Relaxed structures from a DFT study of N on O's site in amorphous In-Ga-Zn oxide (In:Ga:Zn = 5:1:3)

They can include metastable forms and reference structures, such as a clean host or a free molecule. Learned potentials proposed many of the starting structures, and made any amorphous part.

A periodic cell (Ga8In40NO95Zn24, charge +1), relaxed in r2SCAN:
168
Lattice="12.9704 0 0 0 12.9704 0 0 0 12.9704" pbc="T T T"
O 5.776 4.274 0.044
O 10.787 7.039 0.046
O 10.324 2.748 0.22
O 0.302 4.544 0.222
Zn 12.195 11.203 0.408
In 11.128 4.92 0.547
O 10.554 10.019 0.467
Zn 4.095 4.394 0.917
O 7.48 1.604 1.019
O 2.973 6.042 0.979
O 10.979 12.753 0.955
O 2.282 0.752 1.118
Zn 4.305 0.765 1.14
In 1.134 2.743 1.104
In 7.473 4.37 1.144
In 4.109 7.811 1.118
O 5.898 8.942 1.224
In 2.843 11.16 1.216
O 2.617 9.147 1.488
O 4.791 11.843 1.452
Zn 7.529 7.869 1.625
Zn 9.291 2.113 1.694
O 0.707 11.262 1.725
In 6.547 10.747 2.003
In 0.604 9.021 2.101
Ga 10.203 9.787 2.196
O 7.364 6.129 2.313
O 10.532 5.319 2.53
O 12.861 1.797 2.627
O 8.446 9.324 2.633
O 8.097 3.411 2.829
O 4.416 4.439 2.837
O 0.69 7.023 2.808
In 11.399 0.221 2.856
O 4.891 1.407 2.921
O 1.8 3.809 2.906
In 1.391 0.143 2.984
Zn 6.932 1.642 2.979
O 11.547 8.821 3.049
O 7.008 12.509 3.03
In 2.431 5.859 3.089
O 4.307 7.17 3.183
O 9.723 1.27 3.403
Zn 5.722 5.763 3.393
O 10.366 11.243 3.369
O 2.97 11.813 3.423
In 11.781 6.565 3.724
In 3.558 2.785 3.805
In 4.918 12.433 3.888
In 8.877 5.082 3.999
O 5.585 10.375 4.035
In 8.674 12.37 4.174
O 12.775 12.431 4.225
O 0.904 9.728 4.275
In 0.384 2.964 4.432
O 2.009 1.497 4.485
In 4.872 8.497 4.69
In 8.723 8.846 4.708
In 11.932 10.436 4.735
O 12.285 4.712 4.782
O 6.827 5.154 4.844
O 9.764 6.897 4.858
O 7.411 1.439 5.039
O 6.911 8.005 4.987
Zn 2.34 10.943 4.995
O 2.219 6.285 5.231
In 9.827 1.904 5.535
O 8.087 10.766 5.481
O 4.537 3.073 5.637
In 1.454 8.209 5.56
O 10.059 12.806 5.645
O 12.539 7.264 5.693
O 8.964 3.762 5.787
O 3.332 9.428 5.764
In 6.645 3.309 5.864
O 10.37 9.458 5.933
O 11.995 2.001 5.979
Zn 6.225 10.743 6.009
O 5.195 12.508 6.008
In 0.136 0.236 6.189
O 1.592 3.643 6.155
In 0.434 5.363 6.405
O 4.807 7.204 6.433
In 6.811 6.574 6.476
Zn 10.801 7.59 6.519
O 1.984 12.181 6.453
Zn 6.824 0.481 6.723
O 12.337 11.259 6.676
Zn 3.34 6.123 6.843
Ga 3.18 3.112 6.875
In 9.685 11.255 6.948
Zn 3.705 12.761 7.403
O 1.511 8.962 7.536
O 6.858 4.803 7.597
O 5.745 9.991 7.742
O 9.634 1.762 7.779
O 6.812 2.162 7.754
O 2.962 1.633 7.895
Zn 8.502 3.405 7.869
O 7.89 12.213 7.877
O 3.612 4.578 7.998
O 1.389 6.279 8.037
In 3.697 9.296 7.969
In 0.986 10.983 7.991
O 7.934 7.487 8.1
O 0.195 0.746 8.399
In 11.563 2.123 8.357
O 11.102 7.453 8.383
O 12.59 3.94 8.679
O 10.531 11.934 8.666
Zn 5.301 4.709 8.821
O 2.947 11.158 8.765
Zn 6.465 8.466 8.886
O 4.965 12.907 8.991
Ga 1.589 1.758 9.105
O 4.648 7.805 9.142
In 0.543 7.966 9.139
O 9.452 4.421 9.21
Zn 2.085 4.964 9.323
Zn 7.98 5.819 9.28
In 6.516 11.369 9.28
In 9.128 0.332 9.438
Zn 5.992 1.55 9.414
Zn 9.428 8.39 9.394
N 0.791 3.503 9.575
In 11.117 5.782 9.698
O 0.176 10.11 9.722
O 7.682 9.617 10.167
O 10.592 1.743 10.341
O 4.894 2.998 10.322
O 6.348 5.431 10.255
O 2.244 8.54 10.349
In 11.475 11.178 10.293
O 7.244 0.172 10.38
O 9.299 6.768 10.464
In 3.726 12.098 10.542
O 2.47 1.074 10.655
O 12.543 7.052 10.729
Ga 3.659 7.422 10.664
O 5.214 10.694 10.816
O 2.854 5.764 10.883
O 10.555 9.305 10.855
O 7.571 2.694 11.187
In 9.48 3.436 11.207
Ga 6.243 3.943 11.289
O 9.792 12.211 11.291
Zn 12.955 3.514 11.377
O 11.282 4.51 11.358
Zn 1.404 9.884 11.44
Ga 3.724 2.205 11.533
O 12.601 12.216 11.705
Ga 11.751 8.231 11.975
In 6.205 9.342 12.01
In 9.036 10.374 12.04
O 4.72 7.855 12.084
O 2.411 11.465 12.078
Zn 1.297 0.216 12.188
O 4.823 0.851 12.23
In 11.199 0.889 12.229
Ga 9.094 6.864 12.259
In 6.978 0.424 12.408
O 0.161 1.851 12.391
Zn 1.854 5.448 12.47
O 8.832 5.079 12.716
O 8.069 8.315 12.713
O 2.904 3.274 12.791
O 0.108 9.209 12.81
O 7.305 11.216 12.953

A periodic cell (Ga8In40NO95Zn24, charge +1), relaxed in HSE06:
168
Lattice="12.9704 0 0 0 12.9704 0 0 0 12.9704" pbc="T T T"
O 10.796 7.039 0.036
O 5.798 4.262 0.059
O 10.343 2.756 0.21
O 0.302 4.539 0.215
Zn 12.196 11.212 0.418
In 11.131 4.922 0.538
O 10.543 10.048 0.488
Zn 4.109 4.399 0.921
O 7.512 1.506 1.048
O 2.993 6.054 0.985
O 11.018 12.783 0.961
O 2.275 0.757 1.131
In 1.138 2.745 1.101
In 7.486 4.446 1.146
In 4.11 7.83 1.117
Zn 4.3 0.757 1.153
O 5.892 8.965 1.215
In 2.829 11.159 1.227
O 2.61 9.149 1.474
O 4.765 11.836 1.469
Zn 7.53 7.909 1.627
Zn 9.287 2.116 1.677
O 0.717 11.254 1.733
In 6.522 10.765 1.991
In 0.606 9.021 2.107
Ga 10.212 9.797 2.213
O 7.346 6.168 2.31
O 10.551 5.324 2.523
O 12.88 1.806 2.632
O 8.464 9.334 2.652
O 8.116 3.437 2.784
O 4.414 4.447 2.847
O 0.694 7.026 2.807
In 11.413 0.246 2.86
O 4.887 1.399 2.936
O 1.814 3.817 2.895
In 1.402 0.158 2.994
Zn 6.936 1.625 2.975
O 11.564 8.838 3.047
In 2.433 5.864 3.083
O 7 12.475 3.064
O 4.306 7.183 3.179
O 9.732 1.268 3.407
Zn 5.725 5.768 3.401
O 10.383 11.261 3.371
O 2.964 11.824 3.436
In 11.792 6.56 3.718
In 3.57 2.793 3.804
In 4.912 12.428 3.894
In 8.901 5.065 4.002
O 5.561 10.366 4.038
In 8.69 12.358 4.157
O 12.783 12.443 4.217
O 0.894 9.72 4.294
In 0.401 2.969 4.426
O 2.024 1.517 4.474
In 4.873 8.489 4.693
In 8.719 8.838 4.709
In 11.934 10.449 4.731
O 12.311 4.715 4.77
O 6.857 5.146 4.836
O 9.766 6.893 4.832
O 7.39 1.467 5.022
O 6.913 8.016 5.013
Zn 2.337 10.934 4.997
O 2.217 6.305 5.225
In 9.853 1.898 5.533
O 8.092 10.765 5.471
O 4.535 3.089 5.636
In 1.443 8.211 5.574
O 12.538 7.259 5.687
O 10.025 12.81 5.652
O 8.992 3.744 5.775
O 3.328 9.409 5.767
In 6.644 3.311 5.86
O 10.367 9.47 5.913
O 12.012 1.983 5.951
Zn 6.229 10.746 5.996
O 5.196 12.512 6
O 1.602 3.662 6.138
In 0.14 0.231 6.188
In 0.451 5.375 6.38
O 4.816 7.181 6.411
In 6.807 6.559 6.469
Zn 10.8 7.596 6.504
O 1.975 12.172 6.459
Zn 6.835 0.488 6.704
O 12.342 11.27 6.666
Zn 3.352 6.105 6.824
Ga 3.174 3.112 6.867
In 9.662 11.255 6.935
Zn 3.702 12.768 7.394
O 1.514 8.954 7.547
O 6.85 4.781 7.569
O 6.82 2.159 7.749
O 5.734 10.007 7.736
O 9.661 1.751 7.784
O 2.953 1.638 7.887
Zn 8.522 3.399 7.854
In 3.698 9.318 7.946
O 7.88 12.209 7.876
O 3.61 4.572 7.995
O 1.352 6.273 8.038
In 0.973 10.967 7.982
O 7.875 7.458 8.102
O 0.197 0.751 8.395
In 11.57 2.109 8.375
O 10.993 7.435 8.371
O 12.609 3.891 8.694
O 10.492 11.869 8.674
Zn 5.313 4.646 8.812
O 2.927 11.143 8.764
Zn 6.435 8.474 8.873
O 4.95 12.888 8.998
Ga 1.592 1.755 9.111
O 4.604 7.837 9.134
O 9.434 4.413 9.225
In 0.596 7.964 9.17
Zn 2.08 4.96 9.317
Zn 7.962 5.813 9.284
In 6.513 11.371 9.279
In 9.138 0.31 9.434
Zn 5.985 1.524 9.394
Zn 9.395 8.39 9.405
N 0.787 3.487 9.57
In 11.074 5.807 9.701
O 0.165 10.11 9.71
O 7.658 9.613 10.16
O 10.588 1.726 10.346
O 4.914 2.969 10.335
O 6.343 5.382 10.252
In 11.466 11.162 10.298
O 7.256 0.176 10.37
O 2.226 8.542 10.407
O 9.27 6.769 10.475
In 3.711 12.066 10.526
O 2.486 1.064 10.654
O 12.509 7.077 10.695
Ga 3.656 7.435 10.673
O 5.224 10.71 10.82
O 2.831 5.787 10.877
O 10.538 9.313 10.878
In 9.495 3.43 11.212
O 7.597 2.684 11.26
Ga 6.255 3.914 11.306
O 11.279 4.524 11.342
O 9.797 12.206 11.293
Zn 12.95 3.514 11.378
Ga 3.735 2.187 11.544
Zn 1.38 9.903 11.463
O 12.596 12.207 11.697
Ga 11.745 8.237 11.968
In 6.211 9.354 12.004
O 4.726 7.871 12.085
In 9.039 10.389 12.065
O 2.418 11.472 12.085
Zn 1.298 0.216 12.184
In 11.212 0.888 12.226
O 4.848 0.869 12.26
Ga 9.1 6.879 12.266
In 6.987 0.443 12.39
O 0.166 1.849 12.393
Zn 1.867 5.455 12.487
O 8.852 5.096 12.725
O 8.072 8.326 12.714
O 2.919 3.266 12.796
O 0.09 9.207 12.82
O 7.299 11.213 12.947

A periodic cell (Ga8In40NO95Zn24, net moment 1 μB), relaxed in r2SCAN:
168
Lattice="12.9704 0 0 0 12.9704 0 0 0 12.9704" pbc="T T T"
O 10.791 7.058 0.038
O 5.779 4.277 0.055
O 10.361 2.788 0.236
O 0.308 4.545 0.196
Zn 12.181 11.23 0.436
In 11.138 4.944 0.53
O 10.544 10.08 0.506
Zn 4.083 4.391 0.89
O 2.965 6.045 0.96
O 10.996 12.812 0.964
O 2.304 0.699 1.12
Zn 4.342 0.749 1.143
O 7.551 1.596 1.065
In 1.142 2.738 1.087
In 7.485 4.365 1.143
In 4.106 7.821 1.108
O 5.901 8.962 1.236
In 2.831 11.166 1.252
O 2.609 9.145 1.508
O 4.787 11.827 1.504
Zn 7.526 7.874 1.621
Zn 9.345 2.147 1.725
O 0.688 11.254 1.75
In 6.582 10.77 1.989
In 0.579 9.015 2.095
Ga 10.189 9.797 2.222
O 7.369 6.136 2.308
O 10.512 5.339 2.51
O 12.9 1.79 2.634
O 8.433 9.329 2.642
O 8.107 3.429 2.843
O 4.447 4.434 2.798
O 0.665 7.025 2.801
In 11.425 0.231 2.876
O 4.921 1.395 2.919
O 1.823 3.807 2.869
In 1.407 0.171 3.025
Zn 6.956 1.636 2.986
O 7.031 12.503 3.047
In 2.41 5.859 3.067
O 11.53 8.823 3.056
O 4.309 7.164 3.153
O 9.761 1.296 3.437
Zn 5.723 5.767 3.37
O 10.37 11.271 3.372
O 2.949 11.806 3.449
In 11.774 6.535 3.736
In 3.603 2.799 3.772
In 4.914 12.415 3.872
In 8.854 5.097 4.01
O 5.591 10.37 4.024
In 8.694 12.408 4.2
O 0.87 9.692 4.295
O 12.788 12.437 4.267
In 0.432 2.978 4.445
O 2.079 1.539 4.478
In 4.822 8.507 4.648
O 12.29 4.697 4.734
In 8.667 8.827 4.714
In 11.916 10.429 4.728
O 6.789 5.17 4.847
O 9.734 6.902 4.842
O 7.414 1.437 5.032
O 6.843 8.005 5.015
Zn 2.26 10.951 5.004
O 2.23 6.26 5.166
In 1.412 8.126 5.535
O 8.089 10.775 5.463
In 9.869 1.936 5.569
O 4.52 3.07 5.632
O 12.494 7.204 5.742
O 3.291 9.448 5.704
O 10.091 12.817 5.682
O 8.928 3.767 5.795
O 12.014 2.029 5.938
In 6.63 3.312 5.866
O 10.343 9.459 5.885
Zn 6.229 10.729 5.978
O 5.192 12.496 5.994
O 1.527 3.646 6.232
In -0.001 0.207 6.284
In 6.68 6.568 6.504
O 4.676 7.276 6.487
Zn 10.746 7.603 6.517
O 1.915 12.191 6.472
In 0.184 5.258 6.571
Zn 6.828 0.469 6.695
O 12.316 11.192 6.708
Zn 3.231 6.069 6.827
Ga 3.141 3.071 6.856
In 9.684 11.226 6.943
Zn 3.709 12.704 7.376
O 1.554 8.866 7.524
O 6.767 4.766 7.569
O 6.83 2.133 7.748
O 5.796 9.988 7.718
O 9.726 1.831 7.792
In 3.784 9.183 7.835
O 7.925 12.239 7.843
O 2.999 1.573 7.878
Zn 8.485 3.414 7.881
In 1.032 10.872 7.946
O 3.604 4.531 7.973
O 1.436 6.234 8.044
O 7.835 7.433 8.074
O 11.99 4.474 8.187
O 0.135 0.891 8.404
In 11.636 2.443 8.371
O 10.912 7.584 8.38
O 3.009 11.05 8.684
O 10.511 11.863 8.681
Zn 5.266 4.641 8.831
Zn 6.491 8.501 8.921
O 4.975 12.844 8.984
Ga 1.666 1.655 9.136
O 4.689 7.822 9.181
In 0.663 7.916 9.189
O 9.251 4.421 9.313
Zn 2.097 4.905 9.32
Zn 7.894 5.869 9.32
In 6.583 11.381 9.258
In 9.215 0.388 9.386
Zn 5.966 1.501 9.366
Zn 9.425 8.473 9.415
In 11.026 5.805 9.577
O 0.239 10.098 9.725
N 1.125 3.338 9.836
O 7.78 9.646 10.113
O 7.308 0.203 10.328
O 10.639 1.823 10.337
O 4.906 2.936 10.315
O 6.283 5.385 10.275
In 11.535 11.182 10.282
O 9.254 6.825 10.459
O 2.261 8.496 10.462
In 3.726 11.955 10.487
O 2.552 0.913 10.668
O 12.489 7.058 10.664
Ga 3.712 7.401 10.684
O 5.291 10.653 10.785
O 2.885 5.754 10.873
O 10.587 9.359 10.906
In 9.475 3.46 11.237
Zn 12.918 3.525 11.35
Ga 6.228 3.899 11.306
O 11.283 4.552 11.307
O 9.848 12.285 11.286
O 7.573 2.661 11.35
Ga 3.739 2.137 11.533
Zn 1.402 9.859 11.499
O 12.637 12.2 11.724
Ga 11.759 8.222 11.944
In 6.245 9.351 12.039
In 9.074 10.453 12.045
O 4.777 7.838 12.101
O 2.455 11.409 12.095
Zn 1.333 0.187 12.212
In 11.226 0.91 12.213
O 4.909 0.888 12.279
Ga 9.099 6.886 12.253
In 7.059 0.559 12.353
O 0.188 1.84 12.385
Zn 1.86 5.441 12.44
O 8.833 5.103 12.719
O 8.08 8.341 12.721
O 2.92 3.226 12.78
O 0.096 9.181 12.83
O 7.325 11.245 12.933

A periodic cell (Ga8In40NO95Zn24, net moment 1 μB), relaxed in HSE06:
168
Lattice="12.9704 0 0 0 12.9704 0 0 0 12.9704" pbc="T T T"
O 10.805 7.05 0.023
O 5.799 4.274 0.062
O 10.371 2.792 0.223
O 0.305 4.54 0.2
Zn 12.183 11.239 0.444
In 11.138 4.942 0.523
O 10.535 10.109 0.526
Zn 4.098 4.39 0.898
O 2.987 6.054 0.974
O 11.042 12.839 0.973
O 2.291 0.704 1.131
O 7.582 1.477 1.088
In 1.144 2.738 1.085
In 7.492 4.451 1.143
In 4.111 7.838 1.114
Zn 4.327 0.731 1.157
O 5.902 8.975 1.229
In 2.813 11.156 1.261
O 2.602 9.14 1.505
O 4.759 11.811 1.513
Zn 7.537 7.912 1.622
Zn 9.33 2.145 1.703
O 0.697 11.232 1.754
In 6.555 10.778 1.983
In 0.576 9.009 2.099
Ga 10.202 9.812 2.239
O 7.361 6.175 2.311
O 10.532 5.336 2.507
O 12.919 1.802 2.638
O 8.452 9.34 2.661
O 8.114 3.45 2.787
O 4.46 4.429 2.804
O 0.658 7.022 2.793
In 11.435 0.261 2.883
O 4.907 1.378 2.932
O 1.841 3.816 2.859
In 1.418 0.187 3.034
Zn 6.947 1.616 2.974
In 2.409 5.869 3.062
O 11.547 8.843 3.057
O 7.014 12.465 3.08
O 4.319 7.176 3.151
O 9.761 1.294 3.436
Zn 5.727 5.771 3.379
O 10.387 11.292 3.377
O 2.941 11.817 3.461
In 11.785 6.523 3.738
In 3.616 2.804 3.771
In 4.906 12.403 3.883
In 8.872 5.081 4.006
O 5.563 10.355 4.03
In 8.703 12.397 4.178
O 0.859 9.68 4.325
O 12.797 12.451 4.256
In 0.449 2.994 4.436
O 2.084 1.56 4.473
O 12.306 4.697 4.737
In 4.824 8.49 4.665
In 8.67 8.824 4.715
In 11.923 10.452 4.729
O 6.82 5.165 4.839
O 9.737 6.9 4.817
O 7.373 1.464 5.008
O 6.852 8.02 5.044
Zn 2.265 10.931 5.005
O 2.249 6.292 5.142
O 8.095 10.774 5.456
In 9.897 1.932 5.562
O 4.516 3.089 5.628
In 1.398 8.118 5.555
O 12.496 7.181 5.747
O 3.292 9.425 5.719
O 10.043 12.827 5.683
O 8.951 3.745 5.772
O 12.03 2.011 5.896
In 6.629 3.31 5.853
O 10.347 9.478 5.871
Zn 6.233 10.726 5.971
O 5.192 12.493 5.99
O 1.534 3.669 6.221
In 0.037 0.224 6.274
In 6.685 6.554 6.496
O 4.694 7.248 6.475
Zn 10.751 7.617 6.501
O 1.916 12.18 6.477
In 0.166 5.242 6.585
Zn 6.834 0.475 6.676
O 12.321 11.232 6.698
Ga 3.137 3.078 6.848
Zn 3.233 6.059 6.807
In 9.663 11.236 6.929
Zn 3.711 12.709 7.374
O 6.773 4.745 7.538
O 1.544 8.871 7.53
O 6.829 2.131 7.741
O 5.779 10.003 7.72
O 9.742 1.815 7.793
In 3.775 9.21 7.832
O 7.91 12.234 7.846
O 2.99 1.58 7.867
Zn 8.491 3.399 7.867
In 1.014 10.867 7.938
O 3.61 4.529 7.969
O 1.423 6.237 8.032
O 7.784 7.407 8.084
O 11.98 4.456 8.192
O 0.14 0.931 8.392
In 11.624 2.439 8.394
O 10.83 7.553 8.362
O 2.983 11.047 8.69
O 10.467 11.804 8.693
Zn 5.29 4.596 8.81
Zn 6.462 8.507 8.906
O 4.963 12.832 8.996
Ga 1.677 1.661 9.14
In 0.704 7.914 9.204
O 4.646 7.854 9.178
O 9.247 4.401 9.315
Zn 2.121 4.925 9.317
Zn 7.893 5.854 9.322
In 6.575 11.382 9.262
In 9.22 0.366 9.385
Zn 5.967 1.483 9.354
Zn 9.395 8.461 9.43
In 11.009 5.804 9.562
O 0.223 10.103 9.71
N 1.147 3.343 9.849
O 7.747 9.639 10.118
O 7.319 0.205 10.328
O 10.635 1.808 10.341
O 4.922 2.914 10.329
O 6.285 5.348 10.265
In 11.52 11.164 10.288
O 9.247 6.808 10.462
O 2.248 8.513 10.491
In 3.712 11.933 10.479
O 12.469 7.077 10.619
O 2.563 0.911 10.668
Ga 3.704 7.427 10.697
O 5.293 10.674 10.797
O 2.864 5.789 10.881
O 10.569 9.358 10.924
In 9.486 3.457 11.238
Ga 6.237 3.881 11.315
O 11.279 4.558 11.293
O 9.854 12.276 11.29
O 7.594 2.662 11.393
Zn 12.912 3.523 11.362
Ga 3.748 2.127 11.545
Zn 1.376 9.88 11.509
O 12.63 12.191 11.713
Ga 11.762 8.214 11.928
In 6.253 9.363 12.034
O 4.774 7.865 12.107
In 9.079 10.459 12.069
O 2.457 11.415 12.101
Zn 1.331 0.185 12.208
In 11.235 0.905 12.21
Ga 9.112 6.894 12.249
In 7.058 0.566 12.343
O 4.926 0.907 12.309
O 0.189 1.836 12.39
Zn 1.874 5.441 12.464
O 8.852 5.115 12.723
O 8.085 8.338 12.718
O 2.929 3.225 12.786
O 0.082 9.171 12.831
O 7.321 11.222 12.933

A periodic cell (Ga8In40NO95Zn24, charge -1), relaxed in r2SCAN:
168
Lattice="12.9704 0 0 0 12.9704 0 0 0 12.9704" pbc="T T T"
O 10.789 7.058 0.04
O 0.334 4.521 0.193
O 10.391 2.824 0.282
In 11.172 4.953 0.528
Zn 12.191 11.258 0.485
O 10.55 10.124 0.566
Zn 4.117 4.34 0.927
O 2.982 5.983 0.973
O 11.028 12.847 1.028
O 2.321 0.727 1.135
Zn 4.346 0.681 1.128
O 7.584 1.595 1.073
In 1.196 2.741 1.091
In 4.12 7.762 1.08
In 7.394 4.382 1.171
O 5.89 8.923 1.209
In 2.848 11.089 1.283
O 4.792 11.765 1.464
Zn 7.546 7.876 1.623
O 2.614 9.066 1.552
Zn 9.362 2.217 1.781
O 0.721 11.239 1.767
In 6.579 10.731 1.996
In 0.549 9.026 2.089
O 7.38 6.159 2.336
Ga 10.167 9.89 2.281
O 10.495 5.36 2.497
O 0.523 6.999 2.635
O 0.005 1.835 2.659
O 4.897 4.152 2.666
O 8.416 9.354 2.651
O 8.113 3.442 2.83
In 11.455 0.294 2.93
O 4.906 1.3 2.907
O 2.003 3.864 2.855
In 1.472 0.186 3.05
Zn 6.905 1.643 2.951
In 2.271 5.967 3.047
O 7.04 12.462 3.038
O 4.287 7.063 3.144
O 11.508 8.888 3.088
Zn 5.73 5.729 3.398
O 10.358 11.35 3.434
O 2.977 11.773 3.447
O 9.827 1.395 3.512
In 11.715 6.584 3.726
In 3.729 2.819 3.766
In 4.945 12.379 3.904
In 8.862 5.095 3.993
O 5.552 10.304 4.026
O 0.888 9.665 4.292
In 8.67 12.538 4.255
O 12.836 12.461 4.266
In 0.548 3.026 4.434
O 2.173 1.577 4.471
O 12.334 4.717 4.646
In 4.786 8.418 4.678
In 8.642 8.866 4.732
In 11.939 10.445 4.735
O 9.711 6.913 4.843
O 6.841 5.142 4.851
O 7.286 1.402 4.972
Zn 2.305 10.895 5.006
O 2.146 6.36 5.127
O 6.833 8.038 5.077
O 8.084 10.832 5.467
In 10.108 2.015 5.662
O 4.547 3.094 5.67
O 12.439 7.257 5.716
In 1.366 8.193 5.676
O 10.072 12.904 5.741
O 8.958 3.723 5.802
O 3.31 9.393 5.785
In 6.679 3.275 5.88
O 10.328 9.478 5.871
O 12.218 2.061 5.972
Zn 6.223 10.665 5.973
O 5.202 12.455 6.018
O 1.594 3.778 6.169
In 0.096 0.203 6.296
O 4.671 7.067 6.37
O 1.981 12.137 6.433
In 0.117 5.308 6.519
In 6.681 6.511 6.495
Zn 10.707 7.63 6.543
Zn 6.843 0.429 6.689
O 12.291 11.216 6.688
Zn 3.151 6.019 6.803
Ga 3.127 3.061 6.861
In 9.736 11.248 6.94
Zn 3.719 12.714 7.394
O 6.74 4.707 7.574
O 1.485 9.029 7.594
O 5.751 10.001 7.737
O 6.988 2.082 7.755
O 2.955 1.558 7.863
O 9.979 1.917 7.867
Zn 8.582 3.41 7.888
In 3.689 9.31 7.948
O 7.969 12.252 7.855
O 3.506 4.507 8.021
O 11.688 4.721 7.965
O 1.367 6.28 8.003
O 7.785 7.408 8.062
In 0.964 11.099 8.099
O 10.838 7.715 8.404
O 0.357 0.32 8.502
In 11.795 2.7 8.586
O 10.476 11.797 8.743
Zn 5.201 4.662 8.797
O 2.983 11.149 8.78
Zn 6.433 8.484 8.87
O 5.024 12.872 8.996
O 4.614 7.809 9.111
Ga 1.626 1.523 9.16
Zn 1.855 4.765 9.237
In 0.637 7.967 9.195
Zn 7.861 5.876 9.318
In 6.618 11.388 9.257
In 9.286 0.426 9.386
Zn 6.056 1.513 9.364
O 9.202 4.433 9.371
N 0.74 3.148 9.54
Zn 9.377 8.542 9.452
In 10.969 5.892 9.573
O 0.224 10.109 9.811
O 7.74 9.62 10.098
O 6.22 5.431 10.232
O 7.37 0.203 10.336
O 4.94 2.928 10.287
O 10.633 1.841 10.427
In 11.535 11.207 10.354
O 9.21 6.858 10.468
O 2.264 8.498 10.454
Ga 3.664 7.326 10.628
In 3.789 12.017 10.557
O 2.59 0.918 10.71
O 12.456 7.097 10.651
O 2.755 5.695 10.755
O 5.302 10.645 10.774
O 10.562 9.383 10.969
In 9.475 3.488 11.289
Zn 12.951 3.478 11.327
Ga 6.244 3.937 11.256
O 11.299 4.574 11.284
O 9.864 12.307 11.347
O 7.566 2.677 11.352
Ga 3.782 2.149 11.52
Zn 1.417 9.871 11.508
O 12.65 12.217 11.787
O 4.739 7.793 12.048
Ga 11.754 8.239 11.959
In 6.238 9.313 12.012
In 9.08 10.476 12.103
O 2.484 11.399 12.135
Zn 1.361 0.179 12.248
O 4.934 0.872 12.269
In 11.242 0.935 12.271
Ga 9.091 6.876 12.267
In 7.098 0.569 12.354
O 0.219 1.835 12.417
Zn 1.912 5.366 12.416
O 2.946 3.247 12.749
O 8.8 5.105 12.747
O 8.085 8.348 12.729
O 0.098 9.188 12.842
O 5.77 4.385 12.942
O 7.315 11.234 12.938
